Relaxed surfaces of Co3GaFe8 (P4/mmm)

Miller indices refer to the conventional cell with roughly a = 4.0 Å, c = 8.6 Å. A slab's termination, or an adsorbate's site, needn't be the most stable one. Unless it was free, the lattice is the bulk crystal's, which may come from another functional.

A (001) slab (6 Co, 16 Fe and 2 Ga atoms, net moment 55.1 μB), relaxed in r2SCAN with the first 10 atoms held:
24
Lattice="4.0622 0 0 0 4.0622 0 0 0 29.7319" pbc="T T F"
Fe 2.031 0 11.338
Fe 0 2.031 11.338
Co 0 0 12.752
Fe 2.031 2.031 12.77
Fe 2.031 0 14.126
Fe 0 2.031 14.126
Co 0 0 15.606
Ga 2.031 2.031 15.606
Fe 2.031 0 17.087
Fe 0 2.031 17.087
Ga 2.031 2.031 7.06
Co 0 0 7.209
Fe 2.031 0 8.518
Fe 0 2.031 8.518
Fe 2.031 2.031 9.93
Co 0 0 9.952
Fe 2.031 2.031 18.44
Co 0 0 18.467
Fe 2.031 0 19.868
Fe 0 2.031 19.868
Co 0 0 21.324
Fe 2.031 2.031 21.311
Fe 2.031 0 22.631
Fe 0 2.031 22.631

A (100) slab (9 Co, 24 Fe and 3 Ga atoms, net moment 82.2 μB), relaxed in r2SCAN with the first 12 atoms held:
36
Lattice="4.0622 0 0 0 8.5362 0 0 0 24.2956" pbc="T T F"
Co 0 0 11.132
Fe 2.031 1.48 11.132
Co 0 2.854 11.132
Fe 2.031 4.268 11.132
Co 0 5.682 11.132
Fe 2.031 7.056 11.132
Ga 2.031 0 13.163
Fe 0 1.48 13.163
Fe 2.031 2.836 13.163
Fe 0 4.268 13.163
Fe 2.031 5.7 13.163
Fe 0 7.056 13.163
Fe 2.031 1.485 7.01
Fe 2.031 7.051 7.01
Fe 2.031 4.268 7.092
Co 0 0 7.227
Co 0 2.868 7.18
Co 0 5.669 7.18
Ga 2.031 0 9.083
Fe 0 1.468 9.09
Fe 2.031 2.827 9.097
Fe 0 4.268 9.107
Fe 2.031 5.709 9.097
Fe 0 7.069 9.09
Co 0 0 15.131
Fe 2.031 1.44 15.239
Co 0 2.846 15.181
Fe 2.031 4.268 15.211
Co 0 5.69 15.181
Fe 2.031 7.096 15.239
Fe 0 1.425 17.114
Fe 0 4.268 17.132
Fe 0 7.111 17.114
Fe 2.031 2.806 17.247
Fe 2.031 5.73 17.247
Ga 2.031 0 17.546

A (113) slab (18 Co, 48 Fe and 6 Ga atoms, net moment 164.6 μB), relaxed in r2SCAN:
72
Lattice="5.7449 0 0 2.8724 12.1295 0 0 0 24.3296" pbc="T T F"
Ga 2.873 6.072 6.873
Fe 5.745 2.012 7.14
Fe 1.519 3.964 7.098
Fe 4.226 3.965 7.098
Fe 5.745 10.074 7.104
Co 2.873 1.943 7.221
Co 5.745 5.985 7.222
Fe 4.332 8.084 7.183
Fe 7.158 8.084 7.182
Co 2.873 10.057 7.241
Fe 4.282 12.065 7.169
Fe 7.208 12.064 7.168
Fe 1.424 1.914 9.087
Fe 4.321 1.914 9.087
Ga 5.745 3.995 9.116
Fe 1.457 6.038 9.127
Fe 4.288 6.038 9.127
Fe 2.872 8.008 9.146
Co 2.873 3.971 9.15
Co 5.745 8.028 9.156
Fe 4.314 10.028 9.155
Fe 7.176 10.028 9.154
Fe 5.745 12.047 9.159
Co 2.873 12.051 9.156
Ga 2.873 1.935 11.139
Fe 5.745 5.968 11.135
Fe 4.314 11.996 11.134
Fe 7.176 11.996 11.134
Co 5.745 1.929 11.157
Fe 1.432 3.995 11.182
Fe 4.313 3.995 11.183
Co 2.872 5.975 11.152
Fe 4.307 7.985 11.17
Fe 7.183 7.985 11.171
Fe 2.873 10.021 11.181
Co 5.745 10.003 11.168
Fe 2.872 3.92 13.148
Fe 4.313 9.946 13.147
Fe 7.177 9.946 13.147
Fe 1.431 1.945 13.196
Fe 4.314 1.945 13.196
Co 5.745 3.938 13.161
Fe 1.438 5.955 13.159
Fe 4.306 5.955 13.159
Co 2.872 7.966 13.177
Fe 5.745 7.973 13.195
Ga 2.872 12.006 13.19
Co 5.745 12.012 13.173
Co 2.872 1.889 15.173
Fe 5.745 1.894 15.17
Fe 1.431 3.912 15.175
Fe 4.314 3.913 15.175
Fe 2.872 5.932 15.183
Co 5.745 5.912 15.173
Fe 4.288 7.903 15.203
Fe 7.202 7.903 15.203
Ga 5.745 9.946 15.213
Co 2.872 9.97 15.179
Fe 4.321 12.027 15.243
Fe 7.168 12.027 15.243
Co 2.872 3.884 17.088
Fe 1.413 5.857 17.147
Fe 4.332 5.857 17.148
Co 5.745 7.956 17.107
Co 2.872 11.998 17.109
Fe 1.463 1.876 17.161
Fe 4.282 1.876 17.161
Fe 5.745 3.866 17.226
Fe 4.225 9.977 17.232
Fe 7.264 9.976 17.232
Fe 5.745 11.929 17.189
Ga 2.872 7.869 17.457

A (112) slab (15 Co, 40 Fe and 5 Ga atoms, net moment 138.2 μB), relaxed in r2SCAN with the first 24 atoms held:
60
Lattice="5.7449 0 0 0 10.2893 0 0 0 25.6631" pbc="T T F"
Ga 0 5.478 10.645
Co 2.872 5.478 10.645
Fe 1.436 3.448 11.009
Fe 4.309 3.448 11.009
Co 0 1.507 11.434
Fe 2.872 1.521 11.444
Fe 1.436 9.821 11.836
Fe 4.309 9.821 11.836
Fe 0 7.831 12.228
Co 2.872 7.846 12.238
Fe 1.436 5.904 12.663
Fe 4.309 5.904 12.663
Co 0 3.874 13.028
Ga 2.872 3.874 13.028
Fe 1.436 1.844 13.392
Fe 4.309 1.844 13.392
Fe 0 10.207 13.827
Co 2.872 10.192 13.817
Fe 1.436 8.217 14.219
Fe 4.309 8.217 14.219
Co 0 6.242 14.621
Fe 2.872 6.227 14.611
Fe 1.436 4.301 15.046
Fe 4.309 4.301 15.046
Fe 1.465 2.704 7.204
Fe 4.279 2.704 7.204
Fe 0 0.777 7.471
Co 2.872 0.771 7.597
Fe 1.412 9.108 7.915
Fe 4.333 9.108 7.915
Ga 2.872 7.077 8.069
Co 0 7.088 8.396
Fe 1.465 5.062 8.575
Fe 4.279 5.062 8.575
Fe 0 3.141 9.061
Co 2.872 3.122 9.078
Fe 1.432 1.125 9.477
Fe 4.313 1.125 9.477
Fe 2.872 9.428 9.855
Co 0 9.455 9.863
Fe 1.451 7.495 10.246
Fe 4.294 7.495 10.246
Ga 0 2.261 15.421
Co 2.872 2.268 15.39
Fe 1.458 0.248 15.811
Fe 4.287 0.248 15.811
Co 0 8.573 16.171
Fe 2.872 8.614 16.186
Fe 1.434 6.596 16.587
Fe 4.311 6.596 16.587
Fe 0 4.575 16.998
Co 2.872 4.605 16.955
Fe 1.506 2.647 17.41
Fe 4.239 2.647 17.41
Co 0 0.669 17.662
Ga 2.872 0.621 18.037
Fe 1.373 8.897 18.119
Fe 4.372 8.897 18.119
Co 2.872 7.057 18.411
Fe 0 6.83 18.491

A (001) slab (24 Co, 64 Fe and 8 Ga atoms, net moment 219.9 μB), relaxed in r2SCAN:
96
Lattice="4.0622 0 0 0 16.249 0 0 0 31.2124" pbc="T T F"
Ga 2.031 10.314 7.094
Ga 2.031 14.237 7.064
Co 0 12.201 7.246
Co 0 16.086 7.242
Fe 2.031 0.056 8.493
Fe 0 1.902 8.498
Fe 2.031 8.18 8.501
Fe 0 10.127 8.5
Fe 2.031 4.028 8.586
Fe 0 6.146 8.569
Fe 2.031 12.241 8.578
Fe 0 14.206 8.585
Fe 2.031 2.031 9.906
Co 0 4.049 9.861
Fe 2.031 6.097 9.881
Co 0 8.126 9.893
Fe 2.031 10.144 9.927
Co 0 0.001 9.96
Co 0 12.174 9.982
Fe 2.031 14.231 9.981
Fe 0 2.035 11.334
Fe 2.031 4.065 11.327
Fe 0 6.087 11.321
Fe 2.031 8.121 11.328
Fe 0 10.155 11.34
Fe 2.031 0.004 11.35
Fe 2.031 12.183 11.358
Fe 0 14.215 11.367
Co 0 4.062 12.735
Co 0 8.119 12.74
Co 0 0.004 12.77
Fe 2.031 2.035 12.769
Fe 2.031 6.091 12.759
Fe 2.031 10.151 12.781
Co 0 12.182 12.778
Fe 2.031 14.219 12.801
Fe 2.031 0.001 14.135
Fe 0 2.035 14.126
Fe 2.031 4.062 14.117
Fe 0 6.092 14.113
Fe 2.031 8.122 14.118
Fe 0 10.149 14.128
Fe 2.031 12.184 14.142
Fe 0 14.219 14.142
Co 0 0 15.615
Ga 2.031 2.03 15.604
Co 0 4.061 15.594
Ga 2.031 6.093 15.595
Co 0 8.124 15.597
Ga 2.031 10.154 15.608
Co 0 12.186 15.618
Ga 2.031 14.217 15.617
Fe 0 2.025 17.084
Fe 2.031 4.06 17.071
Fe 0 6.094 17.07
Fe 2.031 8.126 17.077
Fe 0 10.16 17.087
Fe 2.031 12.187 17.096
Fe 0 14.216 17.099
Fe 2.031 16.247 17.094
Fe 2.031 2.026 18.432
Co 0 4.058 18.435
Fe 2.031 6.094 18.411
Co 0 8.129 18.442
Fe 2.031 10.159 18.444
Co 0 12.187 18.477
Fe 2.031 14.215 18.454
Co 0 16.243 18.472
Fe 0 6.091 19.846
Fe 0 2.03 19.873
Fe 2.031 4.058 19.855
Fe 2.031 8.129 19.862
Fe 0 10.16 19.878
Fe 2.031 12.189 19.885
Fe 0 14.212 19.891
Fe 2.031 16.245 19.884
Co 0 4.05 21.231
Fe 2.031 6.106 21.232
Co 0 0.002 21.32
Fe 2.031 2.02 21.285
Co 0 8.126 21.252
Fe 2.031 10.155 21.307
Fe 2.031 14.222 21.332
Co 0 12.173 21.351
Fe 2.031 4.117 22.635
Fe 0 6.082 22.628
Fe 2.031 12.152 22.627
Fe 0 14.27 22.644
Fe 2.031 0.056 22.711
Fe 0 2.003 22.712
Fe 2.031 8.181 22.72
Fe 0 10.027 22.715
Co 0 4.077 23.966
Co 0 7.961 23.971
Ga 2.031 2.19 24.119
Ga 2.031 6.113 24.148
